Relaxed point defects in PtO2 (Pnnm)

Each is one defect in a periodic cell, named by the atoms that it adds and removes. Nearby atoms may have rearranged, and its site needn't be the most stable one. Unless it was free, the lattice is the bulk crystal's, which may come from another functional.

One Pt vacancy (O52Pt25, charge -4), loosely relaxed in r2SCAN:
77
Lattice="-9.0603 0 3.1467 -4.5301 -9.02 0 0 -4.51 9.4402" pbc="T T T"
Pt -2.279 -2.268 1.534
O -5.571 -8.362 1.551
Pt -6.756 -6.817 1.582
O -3.436 -5.142 1.559
O -5.614 -3.877 1.587
O -3.454 -0.642 1.569
Pt -9.07 -9.025 3.147
Pt -4.531 -9.024 3.079
O -7.873 -7.411 3.146
O -3.337 -7.404 3.117
O -10.195 -6.118 3.15
Pt -9.044 -4.486 3.144
Pt -4.529 -4.523 3.147
O -5.74 -1.602 3.148
O -1.192 -1.617 3.109
O -12.296 -7.468 3.152
O -5.701 -6.146 3.154
O -3.372 -2.894 3.161
O -7.917 -2.838 3.15
O -12.537 -9.683 4.709
O -7.985 -9.658 4.725
O -10.137 -8.372 4.717
O -5.624 -8.39 4.702
Pt -11.313 -6.751 4.69
Pt -6.795 -6.771 4.72
Pt -2.266 -6.766 4.719
O -7.969 -5.134 4.729
O -3.437 -5.148 4.722
O -10.144 -3.873 4.714
O -5.605 -3.871 4.707
O -1.087 -3.864 4.729
Pt -2.267 -2.259 4.701
Pt -6.831 -2.21 4.739
O -5.701 -10.651 6.272
O -10.244 -10.638 6.302
Pt -9.065 -9.018 6.3
Pt -4.531 -9.028 6.268
O -7.883 -7.401 6.295
O -3.367 -7.411 6.261
O -10.224 -6.12 6.323
O -5.708 -6.13 6.289
Pt -9.061 -4.503 6.315
Pt -4.527 -4.512 6.284
O -7.89 -2.881 6.312
O -3.346 -2.893 6.282
Pt -6.759 -11.321 7.846
Pt -11.323 -11.272 7.883
O -12.503 -9.667 7.856
O -7.987 -9.661 7.877
O -3.447 -9.657 7.869
O -10.154 -8.383 7.863
O -5.622 -8.397 7.856
Pt -6.796 -6.76 7.864
Pt -2.279 -6.78 7.894
O -3.454 -5.158 7.867
O -7.968 -5.141 7.881
O -5.607 -3.874 7.86
O -1.049 -3.845 7.877
O -7.851 -11.929 9.436
O -5.674 -10.692 9.435
O -10.219 -10.638 9.423
Pt -9.062 -9.009 9.438
Pt -4.547 -9.045 9.44
O -7.891 -7.386 9.43
O -3.397 -7.412 9.435
O -5.719 -6.12 9.438
O -1.296 -6.062 9.433
Pt -4.521 -4.506 9.438
O -12.398 -11.915 9.475
O -10.255 -6.126 9.467
Pt -9.06 -4.507 9.506
O -10.138 -12.889 11.015
O -7.976 -9.653 10.997
O -10.155 -8.389 11.026
Pt -6.835 -6.715 11.001
O -8.026 -5.174 11.036
Pt -11.312 -11.263 11.051

One Pt vacancy (O52Pt25, charge -3, atomic moments summing to 0.9 μB), loosely relaxed in r2SCAN:
77
Lattice="-9.0603 0 3.1467 -4.5301 -9.02 0 0 -4.51 9.4402" pbc="T T T"
O -5.535 -8.323 1.541
Pt -2.273 -2.262 1.533
Pt -6.755 -6.812 1.583
O -3.442 -5.145 1.555
O -5.614 -3.87 1.586
O -3.445 -0.635 1.573
Pt -9.071 -9.027 3.147
Pt -4.529 -9.024 3.077
O -12.271 -7.524 3.149
O -7.87 -7.411 3.146
O -3.336 -7.411 3.119
O -10.198 -6.129 3.15
Pt -9.045 -4.497 3.145
Pt -4.529 -4.519 3.146
O -7.909 -2.86 3.15
O -5.741 -1.605 3.149
O -1.192 -1.612 3.109
O -5.701 -6.141 3.157
O -3.357 -2.901 3.152
O -12.576 -9.721 4.695
O -7.983 -9.654 4.722
O -10.145 -8.381 4.719
O -5.614 -8.383 4.7
Pt -11.319 -6.758 4.688
Pt -6.794 -6.77 4.723
Pt -2.265 -6.765 4.718
O -7.969 -5.137 4.731
O -3.438 -5.148 4.721
O -10.144 -3.874 4.712
O -5.6 -3.863 4.708
O -1.082 -3.857 4.731
Pt -2.267 -2.256 4.7
Pt -6.833 -2.214 4.74
O -10.248 -10.64 6.302
O -5.703 -10.645 6.269
Pt -9.066 -9.019 6.3
Pt -4.528 -9.025 6.27
O -7.886 -7.4 6.294
O -3.351 -7.417 6.271
O -10.24 -6.114 6.313
O -5.705 -6.131 6.29
Pt -9.062 -4.506 6.314
Pt -4.525 -4.512 6.284
O -7.888 -2.885 6.315
O -3.343 -2.891 6.283
Pt -6.758 -11.316 7.844
Pt -11.324 -11.276 7.885
O -12.509 -9.674 7.853
O -7.991 -9.668 7.876
O -3.447 -9.657 7.873
O -10.153 -8.383 7.864
O -5.622 -8.394 7.853
Pt -6.797 -6.76 7.861
Pt -2.272 -6.773 7.897
O -7.977 -5.148 7.885
O -3.446 -5.15 7.865
O -5.608 -3.877 7.862
O -1.014 -3.808 7.889
O -7.85 -11.926 9.436
O -5.682 -10.671 9.435
O -10.233 -10.63 9.432
Pt -9.062 -9.012 9.439
Pt -4.547 -9.033 9.439
O -7.89 -7.39 9.428
O -3.394 -7.402 9.435
O -5.721 -6.119 9.439
O -1.32 -6.007 9.435
Pt -4.52 -4.504 9.438
O -12.4 -11.919 9.475
O -10.256 -6.12 9.465
Pt -9.063 -4.506 9.507
O -10.146 -12.896 11.012
O -7.977 -9.661 10.998
O -10.149 -8.386 11.03
Pt -6.836 -6.719 11.002
O -8.057 -5.209 11.042
Pt -11.318 -11.269 11.051

One interstitial O atom (O53Pt26, charge -2), loosely relaxed in r2SCAN:
79
Lattice="-9.0603 0 3.1467 -4.5301 -9.02 0 0 -4.51 9.4402" pbc="T T T"
Pt -4.604 -9.019 0.059
O -3.747 -7.273 0.343
O -5.73 -8.453 1.616
Pt -6.828 -6.77 1.58
O -3.433 -5.084 1.598
O -5.603 -3.834 1.576
Pt -2.288 -2.263 1.565
O -3.559 -0.697 1.594
O -11.115 -8.335 2.779
O -5.736 -6.122 3.14
Pt -9.059 -4.518 3.148
Pt -4.543 -4.492 3.141
O -7.874 -2.892 3.141
O -1.178 -1.639 3.135
Pt -9.156 -9.017 3.238
Pt -4.559 -9.025 3.163
O -7.911 -7.401 3.193
O -3.398 -7.381 3.186
O -10.301 -6.074 3.185
O -3.357 -2.885 3.158
O -5.682 -1.665 3.189
O -12.552 -9.664 4.743
O -7.949 -9.691 4.741
O -5.613 -8.381 4.74
Pt -6.794 -6.764 4.727
O -7.967 -5.145 4.72
O -3.434 -5.145 4.694
O -10.127 -3.873 4.725
O -5.623 -3.86 4.714
O -1.049 -3.883 4.713
Pt -6.81 -2.253 4.718
Pt -2.238 -2.266 4.719
Pt -11.398 -6.749 4.765
O -10.137 -8.361 4.853
O -5.653 -10.67 6.275
O -10.22 -10.622 6.266
Pt -9.016 -9.017 6.319
Pt -4.506 -9.042 6.298
O -7.849 -7.396 6.315
O -3.337 -7.423 6.278
O -10.204 -6.132 6.307
O -5.686 -6.125 6.279
Pt -9.042 -4.521 6.296
Pt -4.51 -4.511 6.255
O -7.883 -2.901 6.282
O -3.317 -2.898 6.281
Pt -11.305 -11.256 7.817
Pt -2.25 -6.802 7.841
O -3.448 -5.229 7.788
O -5.567 -3.832 7.804
Pt -6.758 -11.266 7.851
O -3.495 -9.789 7.89
O -12.502 -9.655 7.851
O -7.91 -9.637 7.876
O -5.582 -8.382 7.861
O -10.1 -8.345 7.86
Pt -11.311 -6.76 7.86
Pt -6.753 -6.748 7.874
O -7.947 -5.143 7.873
O -1.102 -3.891 7.871
O -10.338 -10.426 9.332
O -12.297 -11.978 9.424
O -7.822 -11.903 9.367
Pt -9.02 -8.983 9.419
Pt -4.526 -9.025 9.442
O -7.828 -7.37 9.449
O -3.356 -7.412 9.413
O -1.184 -6.191 9.424
O -10.221 -6.139 9.43
O -5.696 -6.069 9.449
Pt -9.043 -4.519 9.445
Pt -4.462 -4.487 9.365
O -5.77 -10.593 9.45
O -9.568 -12.387 10.773
Pt -11.143 -11.359 10.966
O -7.969 -9.644 11.007
O -10.128 -8.406 11.002
Pt -6.782 -6.731 11.029
O -8.075 -5.201 11.03

One interstitial Pt atom (O52Pt27, charge +4), loosely relaxed in r2SCAN:
79
Lattice="-9.0603 0 3.1467 -4.5301 -9.02 0 0 -4.51 9.4402" pbc="T T T"
O -3.303 -0.671 1.251
Pt -2.199 -2.33 1.464
O -5.587 -8.327 1.569
Pt -6.773 -6.721 1.563
O -3.486 -5.044 1.565
O -5.662 -3.855 1.572
Pt -7.937 -9.412 3.146
Pt -4.516 -8.96 3.145
Pt -10.214 -8.601 3.139
O -12.254 -7.592 3.145
O -7.767 -7.458 3.149
O -10.263 -6.225 3.141
O -5.684 -6.081 3.143
Pt -9.064 -4.558 3.139
Pt -4.568 -4.429 3.148
O -7.944 -2.909 3.145
O -3.372 -2.751 3.145
O -5.862 -1.535 3.137
O -1.375 -1.391 3.139
O -3.428 -7.305 3.211
O -12.555 -9.667 4.716
O -5.595 -8.33 4.715
Pt -6.771 -6.721 4.728
Pt -2.298 -6.719 4.749
O -7.97 -5.135 4.714
O -3.458 -5.078 4.721
O -10.151 -3.953 4.723
O -5.648 -3.852 4.721
O -1.081 -3.916 4.705
Pt -6.859 -2.268 4.722
Pt -11.431 -6.657 4.821
Pt -2.194 -2.309 4.826
O -7.819 -9.669 5.047
O -10.29 -8.29 5.023
O -10.264 -10.624 6.292
Pt -4.555 -8.988 6.292
O -7.912 -7.355 6.306
O -3.405 -7.36 6.29
O -10.28 -6.092 6.333
O -5.738 -6.085 6.303
Pt -9.058 -4.528 6.296
Pt -4.548 -4.487 6.282
O -7.94 -2.877 6.286
O -3.334 -2.907 6.33
O -5.66 -10.666 6.359
Pt -9.083 -8.993 6.379
Pt -11.366 -11.25 7.831
Pt -2.273 -6.778 7.831
O -3.431 -5.143 7.829
O -5.636 -3.828 7.833
Pt -6.797 -11.267 7.895
O -8.003 -9.673 7.892
O -12.538 -9.64 7.857
O -3.493 -9.586 7.873
O -10.211 -8.361 7.9
O -5.67 -8.384 7.851
Pt -6.814 -6.748 7.863
O -7.96 -5.113 7.878
O -1.103 -3.865 7.869
Pt -4.546 -4.504 9.349
O -12.495 -11.858 9.368
O -7.906 -11.884 9.433
O -10.299 -10.589 9.395
O -5.692 -10.622 9.439
Pt -9.085 -9.008 9.444
Pt -4.572 -8.973 9.431
O -7.893 -7.41 9.422
O -3.35 -7.406 9.395
O -1.135 -6.198 9.368
O -10.228 -6.137 9.436
O -5.717 -6.143 9.423
Pt -9.079 -4.51 9.435
Pt -0.052 -4.536 9.433
O -10.318 -12.833 10.688
Pt -11.436 -11.186 10.902
O -7.985 -9.648 11.005
O -10.171 -8.414 11.006
Pt -6.86 -6.778 10.998
O -8.034 -5.167 11.01

One interstitial Pt atom (O52Pt27, charge +2), loosely relaxed in r2SCAN:
79
Lattice="-9.0603 0 3.1467 -4.5301 -9.02 0 0 -4.51 9.4402" pbc="T T T"
O -3.246 -0.622 1.232
Pt -2.204 -2.321 1.464
O -5.585 -8.323 1.573
Pt -6.77 -6.723 1.559
O -3.475 -5.026 1.566
O -5.66 -3.848 1.571
Pt -7.944 -9.414 3.143
Pt -4.51 -8.958 3.148
Pt -10.214 -8.591 3.143
O -12.265 -7.591 3.145
O -7.761 -7.464 3.146
O -10.249 -6.248 3.14
O -5.687 -6.073 3.143
Pt -9.062 -4.561 3.138
Pt -4.566 -4.425 3.148
O -7.941 -2.913 3.143
O -3.378 -2.74 3.146
O -5.866 -1.522 3.141
O -1.374 -1.388 3.14
O -3.438 -7.293 3.211
O -12.576 -9.683 4.714
O -5.58 -8.32 4.714
Pt -6.77 -6.723 4.731
Pt -2.295 -6.722 4.749
O -7.968 -5.138 4.714
O -3.444 -5.065 4.713
O -10.154 -3.962 4.721
O -5.651 -3.851 4.722
O -1.085 -3.916 4.703
Pt -6.86 -2.264 4.727
Pt -11.427 -6.668 4.82
Pt -2.198 -2.297 4.828
O -7.781 -9.627 5.059
O -10.382 -8.365 5.053
O -10.241 -10.655 6.294
Pt -4.55 -8.987 6.29
O -7.924 -7.34 6.302
O -3.408 -7.349 6.289
O -10.276 -6.101 6.33
O -5.735 -6.085 6.302
Pt -9.06 -4.531 6.295
Pt -4.544 -4.483 6.282
O -7.946 -2.878 6.288
O -3.338 -2.892 6.334
O -5.65 -10.669 6.357
Pt -9.083 -8.996 6.383
Pt -11.364 -11.259 7.828
O -5.653 -8.373 7.846
Pt -2.273 -6.775 7.831
O -3.419 -5.128 7.817
O -5.676 -3.875 7.824
Pt -6.797 -11.258 7.897
O -12.513 -9.618 7.861
O -7.954 -9.621 7.904
O -3.484 -9.581 7.876
O -10.21 -8.368 7.909
Pt -6.815 -6.749 7.863
O -7.976 -5.124 7.881
O -1.117 -3.878 7.867
Pt -4.546 -4.501 9.344
O -7.919 -11.861 9.432
O -12.51 -11.848 9.369
O -10.29 -10.607 9.392
O -5.686 -10.618 9.438
Pt -9.086 -9.013 9.444
Pt -4.569 -8.968 9.432
O -7.895 -7.411 9.425
O -3.352 -7.399 9.396
O -5.705 -6.157 9.424
O -1.13 -6.205 9.369
O -10.222 -6.147 9.438
Pt -9.08 -4.509 9.437
Pt -0.059 -4.538 9.432
O -10.379 -12.891 10.667
Pt -11.432 -11.2 10.899
O -7.978 -9.645 11.003
O -10.186 -8.432 11.013
Pt -6.858 -6.773 10.996
O -8.05 -5.177 11.013

One interstitial Pt atom (O52Pt27, charge +3, atomic moments summing to 0.9 μB), loosely relaxed in r2SCAN:
79
Lattice="-9.0603 0 3.1467 -4.5301 -9.02 0 0 -4.51 9.4402" pbc="T T T"
O -3.29 -0.659 1.248
Pt -2.2 -2.329 1.464
O -5.592 -8.329 1.569
Pt -6.771 -6.72 1.559
O -3.478 -5.031 1.565
O -5.66 -3.851 1.572
Pt -7.946 -9.408 3.145
Pt -4.515 -8.96 3.148
Pt -10.213 -8.598 3.141
O -12.254 -7.595 3.145
O -7.766 -7.456 3.146
O -10.256 -6.237 3.14
O -5.687 -6.076 3.142
Pt -9.062 -4.559 3.137
Pt -4.567 -4.428 3.149
O -7.942 -2.91 3.144
O -3.373 -2.749 3.146
O -5.864 -1.53 3.14
O -1.376 -1.391 3.141
O -3.438 -7.294 3.211
O -12.567 -9.678 4.718
O -5.591 -8.326 4.715
Pt -6.771 -6.72 4.729
Pt -2.297 -6.72 4.749
O -7.97 -5.136 4.714
O -3.45 -5.071 4.718
O -10.151 -3.957 4.722
O -5.65 -3.855 4.723
O -1.082 -3.918 4.706
Pt -6.858 -2.267 4.726
Pt -11.431 -6.658 4.821
Pt -2.194 -2.307 4.827
O -7.816 -9.662 5.047
O -10.339 -8.327 5.038
O -10.244 -10.647 6.293
Pt -4.553 -8.987 6.29
O -3.408 -7.351 6.289
O -7.917 -7.348 6.303
O -10.28 -6.094 6.331
O -5.738 -6.084 6.302
Pt -9.058 -4.528 6.295
Pt -4.545 -4.485 6.283
O -7.941 -2.878 6.288
O -3.334 -2.901 6.333
O -5.655 -10.668 6.359
Pt -9.084 -8.995 6.378
Pt -11.364 -11.253 7.83
O -5.662 -8.378 7.849
Pt -2.272 -6.776 7.83
O -3.426 -5.136 7.826
O -5.656 -3.854 7.833
Pt -6.797 -11.264 7.897
O -12.519 -9.621 7.859
O -7.974 -9.642 7.894
O -3.487 -9.579 7.874
O -10.204 -8.36 7.901
Pt -6.814 -6.748 7.863
O -7.968 -5.119 7.878
O -1.111 -3.876 7.869
Pt -4.546 -4.502 9.349
O -7.916 -11.87 9.433
O -12.505 -11.849 9.368
O -10.295 -10.596 9.392
O -5.688 -10.62 9.437
Pt -9.085 -9.01 9.444
Pt -4.57 -8.97 9.432
O -7.891 -7.412 9.424
O -3.35 -7.403 9.395
O -1.131 -6.202 9.369
O -10.222 -6.145 9.438
O -5.712 -6.149 9.424
Pt -9.078 -4.51 9.437
Pt -0.053 -4.537 9.433
O -10.343 -12.854 10.68
Pt -11.435 -11.189 10.899
O -7.979 -9.642 11.003
O -10.179 -8.425 11.009
Pt -6.858 -6.777 10.997
O -8.038 -5.171 11.012

O in place of one Pt atom (O53Pt25, charge +2, atomic moments summing to 3.6 μB), loosely relaxed in r2SCAN:
78
Lattice="-9.0603 0 3.1467 -4.5301 -9.02 0 0 -4.51 9.4402" pbc="T T T"
Pt -2.267 -2.241 1.538
Pt -6.779 -6.786 1.619
O -3.449 -5.145 1.561
O -5.583 -3.832 1.582
O -3.445 -0.627 1.569
O -5.677 -8.363 1.726
Pt -9.065 -9.024 3.145
Pt -4.525 -9.028 3.121
O -3.35 -7.41 3.121
O -10.204 -6.135 3.146
Pt -9.045 -4.509 3.141
Pt -4.519 -4.498 3.146
O -7.859 -2.905 3.134
O -3.321 -2.895 3.127
O -5.721 -1.611 3.146
O -1.177 -1.628 3.128
O -12.276 -7.475 3.151
O -7.897 -7.38 3.165
O -5.706 -6.11 3.173
O -12.564 -9.737 4.736
O -7.969 -9.652 4.712
O -10.156 -8.394 4.716
O -5.577 -8.356 4.703
Pt -11.324 -6.757 4.69
Pt -6.794 -6.763 4.731
O -7.967 -5.136 4.725
O -3.437 -5.139 4.719
O -10.138 -3.87 4.701
O -1.038 -3.86 4.747
O -5.577 -3.808 4.706
Pt -2.258 -2.261 4.717
Pt -6.833 -2.221 4.735
O -5.721 -10.659 6.306
O -10.261 -10.643 6.294
Pt -9.068 -9.027 6.286
Pt -4.533 -9.04 6.284
O -7.903 -7.392 6.29
O -3.334 -7.438 6.274
O -10.29 -6.098 6.28
O -5.687 -6.147 6.29
Pt -9.064 -4.515 6.292
Pt -4.533 -4.507 6.287
O -7.885 -2.901 6.308
O -3.378 -2.868 6.284
O -12.531 -9.707 7.85
O -1.067 -3.856 7.843
Pt -11.326 -11.291 7.88
Pt -6.848 -11.26 7.874
O -3.458 -9.664 7.877
O -7.977 -9.644 7.866
O -10.162 -8.404 7.858
O -5.622 -8.41 7.853
Pt -11.329 -6.775 7.852
Pt -6.787 -6.784 7.85
Pt -2.279 -6.794 7.856
O -7.954 -5.154 7.853
O -3.434 -5.141 7.858
O -5.605 -3.877 7.868
O -0.81 -4.342 9.053
Pt -9.067 -9.029 9.439
Pt -4.543 -9.023 9.44
O -7.876 -7.417 9.42
O -3.381 -7.391 9.425
O -10.237 -6.156 9.432
O -5.7 -6.147 9.425
O -1.235 -6.112 9.378
Pt -8.993 -4.571 9.447
Pt -4.529 -4.509 9.438
O -12.403 -11.933 9.461
O -7.911 -11.895 9.469
O -5.711 -10.662 9.455
O -10.284 -10.619 9.453
O -7.938 -5.225 10.946
O -10.154 -12.903 11.011
Pt -11.321 -11.273 11.043
O -7.974 -9.675 10.998
O -10.151 -8.408 11.013
Pt -6.801 -6.751 10.986

O in place of one Pt atom (O53Pt25, charge -2, atomic moments summing to 1.8 μB), loosely relaxed in r2SCAN:
78
Lattice="-9.0603 0 3.1467 -4.5301 -9.02 0 0 -4.51 9.4402" pbc="T T T"
Pt -2.277 -2.288 1.548
Pt -6.771 -6.793 1.61
O -3.44 -5.151 1.562
O -5.598 -3.881 1.593
O -3.44 -0.647 1.565
O -5.62 -8.351 1.681
Pt -9.064 -9.032 3.141
Pt -4.524 -9.03 3.117
O -12.286 -7.486 3.148
O -3.339 -7.413 3.122
O -10.197 -6.136 3.148
Pt -9.044 -4.501 3.143
O -7.884 -2.877 3.138
O -5.733 -1.607 3.145
O -1.186 -1.63 3.124
O -7.881 -7.398 3.161
O -5.698 -6.137 3.17
Pt -4.523 -4.518 3.158
O -3.371 -2.889 3.167
O -12.592 -9.718 4.706
O -7.977 -9.652 4.718
O -10.153 -8.395 4.71
O -5.612 -8.386 4.723
Pt -11.314 -6.761 4.691
Pt -6.789 -6.771 4.729
O -7.961 -5.136 4.721
O -3.43 -5.144 4.729
O -10.152 -3.9 4.715
O -5.595 -3.859 4.716
O -1.072 -3.864 4.712
Pt -2.266 -2.26 4.705
Pt -6.838 -2.207 4.734
O -10.256 -10.631 6.294
O -5.715 -10.647 6.29
Pt -9.071 -9.016 6.286
Pt -4.525 -9.035 6.281
O -7.885 -7.399 6.292
O -3.365 -7.416 6.261
O -10.229 -6.126 6.312
O -5.69 -6.142 6.292
Pt -9.059 -4.512 6.295
Pt -4.523 -4.516 6.291
O -7.884 -2.888 6.308
O -3.378 -2.868 6.278
O -7.941 -5.149 7.848
O -1.132 -3.839 7.752
Pt -11.316 -11.278 7.882
Pt -6.839 -11.24 7.853
O -12.494 -9.684 7.873
O -3.447 -9.669 7.878
O -7.987 -9.623 7.872
O -10.158 -8.387 7.853
O -5.618 -8.406 7.861
Pt -11.326 -6.771 7.86
Pt -6.782 -6.775 7.858
Pt -2.274 -6.809 7.881
O -3.434 -5.16 7.872
O -5.6 -3.878 7.863
O -0.819 -4.197 9.015
O -5.711 -10.66 9.44
O -10.231 -10.63 9.426
Pt -9.07 -9.009 9.436
Pt -4.543 -9.044 9.447
O -7.878 -7.396 9.425
O -3.385 -7.42 9.435
O -1.237 -6.196 9.436
O -10.239 -6.15 9.449
O -5.696 -6.139 9.429
Pt -9.002 -4.553 9.441
Pt -4.519 -4.507 9.437
O -12.385 -11.933 9.461
O -7.893 -11.893 9.46
O -10.138 -12.9 11.011
Pt -11.308 -11.275 11.046
O -7.981 -9.648 10.994
O -10.159 -8.416 11.019
Pt -6.811 -6.736 10.995
O -7.993 -5.208 10.981

O in place of one Pt atom (O53Pt25, charge +1, atomic moments summing to 4.6 μB), loosely relaxed in r2SCAN:
78
Lattice="-9.0603 0 3.1467 -4.5301 -9.02 0 0 -4.51 9.4402" pbc="T T T"
Pt -6.785 -6.793 1.604
O -3.455 -5.146 1.568
O -5.595 -3.847 1.587
Pt -2.28 -2.294 1.551
O -3.456 -0.662 1.573
O -5.737 -8.41 1.694
Pt -9.067 -9.031 3.144
Pt -4.53 -9.038 3.095
O -3.348 -7.413 3.117
O -10.196 -6.134 3.148
Pt -9.042 -4.512 3.143
O -7.87 -2.897 3.134
O -5.73 -1.61 3.145
O -1.188 -1.645 3.127
O -12.245 -7.476 3.159
O -7.901 -7.388 3.159
O -5.708 -6.133 3.162
Pt -4.531 -4.506 3.159
O -3.361 -2.897 3.166
O -12.576 -9.739 4.71
O -7.975 -9.654 4.716
O -10.156 -8.388 4.716
O -5.576 -8.366 4.688
Pt -6.794 -6.772 4.724
Pt -2.272 -6.774 4.716
Pt -11.315 -6.749 4.695
O -7.964 -5.144 4.728
O -3.442 -5.144 4.727
O -10.146 -3.903 4.71
O -1.057 -3.868 4.736
O -5.584 -3.817 4.72
Pt -2.268 -2.264 4.719
Pt -6.836 -2.22 4.732
O -10.259 -10.64 6.29
O -5.72 -10.646 6.297
Pt -9.072 -9.021 6.287
Pt -4.529 -9.035 6.271
O -7.901 -7.392 6.291
O -3.339 -7.43 6.269
O -5.69 -6.15 6.289
O -10.283 -6.098 6.296
Pt -9.061 -4.52 6.295
Pt -4.53 -4.514 6.296
O -7.886 -2.9 6.305
O -3.377 -2.87 6.29
O -12.518 -9.687 7.838
O -1.079 -3.819 7.81
Pt -11.326 -11.285 7.876
Pt -6.843 -11.24 7.865
O -3.46 -9.666 7.873
O -7.987 -9.63 7.868
O -10.16 -8.394 7.861
O -5.618 -8.409 7.851
Pt -6.786 -6.784 7.853
Pt -2.269 -6.806 7.886
O -7.946 -5.152 7.857
O -3.433 -5.155 7.87
O -5.606 -3.88 7.872
O -5.137 -13.184 9.01
O -10.272 -10.619 9.441
Pt -9.071 -9.022 9.44
Pt -4.546 -9.028 9.442
O -7.881 -7.409 9.423
O -3.386 -7.414 9.432
O -5.698 -6.152 9.429
O -1.26 -6.165 9.446
O -10.243 -6.148 9.447
Pt -9.007 -4.559 9.436
Pt -4.525 -4.515 9.44
O -12.402 -11.922 9.455
O -7.903 -11.902 9.457
O -5.726 -10.647 9.453
O -7.908 -5.182 10.932
O -10.141 -12.893 11.01
Pt -11.313 -11.267 11.043
O -7.971 -9.665 10.998
O -10.151 -8.416 11.023
Pt -6.81 -6.747 10.99

O in place of one Pt atom (O53Pt25, charge -1, atomic moments summing to 2.7 μB), loosely relaxed in r2SCAN:
78
Lattice="-9.0603 0 3.1467 -4.5301 -9.02 0 0 -4.51 9.4402" pbc="T T T"
Pt -2.28 -2.29 1.547
Pt -6.791 -6.79 1.611
O -3.441 -5.143 1.562
O -5.604 -3.874 1.594
O -3.464 -0.664 1.567
O -5.754 -8.421 1.72
Pt -9.071 -9.031 3.141
Pt -4.529 -9.03 3.09
O -12.297 -7.436 3.147
O -3.343 -7.41 3.113
O -10.2 -6.127 3.144
Pt -9.042 -4.5 3.141
O -7.879 -2.877 3.135
O -5.727 -1.612 3.145
O -1.18 -1.648 3.121
O -7.905 -7.386 3.164
O -5.704 -6.141 3.165
Pt -4.526 -4.517 3.157
O -3.368 -2.895 3.168
O -12.565 -9.705 4.706
O -7.98 -9.656 4.715
O -10.152 -8.387 4.712
O -5.617 -8.388 4.707
Pt -11.31 -6.75 4.693
Pt -6.795 -6.77 4.728
O -7.966 -5.135 4.725
O -3.432 -5.145 4.727
O -10.149 -3.9 4.711
O -5.6 -3.863 4.716
O -1.068 -3.868 4.728
Pt -2.266 -2.263 4.712
Pt -6.832 -2.214 4.732
O -5.715 -10.652 6.297
O -10.25 -10.64 6.288
Pt -9.071 -9.019 6.284
Pt -4.531 -9.032 6.271
O -7.889 -7.398 6.293
O -3.368 -7.414 6.259
O -10.23 -6.127 6.313
O -5.694 -6.144 6.29
Pt -9.062 -4.512 6.297
Pt -4.526 -4.516 6.291
O -7.884 -2.891 6.301
O -3.37 -2.876 6.288
O -12.512 -9.675 7.84
O -1.084 -3.841 7.828
Pt -11.323 -11.275 7.871
Pt -6.833 -11.25 7.868
O -3.449 -9.658 7.87
O -7.985 -9.636 7.865
O -10.161 -8.396 7.855
O -5.619 -8.406 7.853
Pt -11.328 -6.773 7.859
Pt -6.785 -6.778 7.858
Pt -2.275 -6.807 7.88
O -3.434 -5.156 7.875
O -7.95 -5.148 7.858
O -5.607 -3.876 7.864
O -5.143 -13.204 9.04
O -10.235 -10.632 9.418
Pt -9.068 -9.018 9.431
Pt -4.544 -9.039 9.444
O -7.877 -7.402 9.425
O -3.387 -7.419 9.431
O -1.245 -6.179 9.436
O -10.244 -6.147 9.449
O -5.696 -6.147 9.429
Pt -9.005 -4.554 9.444
Pt -4.529 -4.512 9.438
O -12.394 -11.922 9.453
O -7.895 -11.908 9.46
O -5.726 -10.654 9.456
O -10.147 -12.893 11.012
Pt -11.309 -11.262 11.038
O -7.972 -9.651 10.993
O -10.151 -8.412 11.014
Pt -6.807 -6.742 10.995
O -7.932 -5.183 10.953

O in place of one Pt atom (O53Pt25, charge -3, atomic moments summing to 0.9 μB), loosely relaxed in r2SCAN:
78
Lattice="-9.0603 0 3.1467 -4.5301 -9.02 0 0 -4.51 9.4402" pbc="T T T"
Pt -2.281 -2.285 1.549
Pt -6.776 -6.795 1.611
O -3.435 -5.154 1.561
O -5.598 -3.894 1.593
O -3.455 -0.656 1.561
O -5.654 -8.387 1.691
Pt -9.063 -9.034 3.141
Pt -4.528 -9.032 3.122
O -12.28 -7.483 3.145
O -3.342 -7.409 3.122
O -10.198 -6.125 3.147
Pt -9.044 -4.489 3.14
O -7.896 -2.854 3.138
O -5.727 -1.61 3.146
O -1.183 -1.637 3.127
O -7.889 -7.396 3.164
O -5.699 -6.144 3.169
Pt -4.523 -4.526 3.156
O -3.372 -2.894 3.168
O -12.58 -9.694 4.709
O -7.98 -9.657 4.72
O -10.142 -8.388 4.708
O -5.624 -8.396 4.734
Pt -11.311 -6.76 4.692
Pt -6.791 -6.773 4.729
O -7.961 -5.132 4.717
O -3.43 -5.149 4.729
O -10.152 -3.893 4.716
O -5.597 -3.871 4.713
O -1.081 -3.868 4.705
Pt -2.267 -2.262 4.704
Pt -6.836 -2.203 4.733
O -5.716 -10.65 6.291
O -10.251 -10.629 6.294
Pt -9.07 -9.016 6.286
Pt -4.526 -9.039 6.283
O -7.884 -7.4 6.293
O -3.367 -7.419 6.258
O -10.219 -6.127 6.32
O -5.69 -6.143 6.291
Pt -9.058 -4.505 6.294
Pt -4.523 -4.518 6.287
O -7.885 -2.882 6.306
O -3.378 -2.873 6.278
O -10.156 -8.384 7.85
O -7.94 -5.145 7.845
O -1.133 -3.845 7.759
Pt -11.314 -11.271 7.881
Pt -6.838 -11.244 7.856
O -12.483 -9.673 7.88
O -3.446 -9.674 7.878
O -7.986 -9.623 7.873
O -5.619 -8.407 7.864
Pt -11.325 -6.772 7.858
Pt -6.782 -6.773 7.858
Pt -2.28 -6.808 7.879
O -3.439 -5.163 7.872
O -5.6 -3.876 7.857
O -0.806 -4.196 9.024
O -5.707 -10.673 9.442
O -10.216 -10.63 9.416
Pt -4.543 -9.053 9.448
Pt -9.068 -9.002 9.434
O -7.877 -7.388 9.425
O -3.387 -7.426 9.434
O -1.242 -6.203 9.432
O -10.243 -6.147 9.45
O -5.694 -6.137 9.426
Pt -9.002 -4.551 9.44
Pt -4.522 -4.507 9.435
O -12.382 -11.931 9.46
O -7.892 -11.896 9.461
O -10.132 -12.898 11.013
Pt -11.301 -11.272 11.042
O -7.978 -9.631 10.993
O -10.16 -8.411 11.015
Pt -6.806 -6.732 10.996
O -7.991 -5.199 10.981
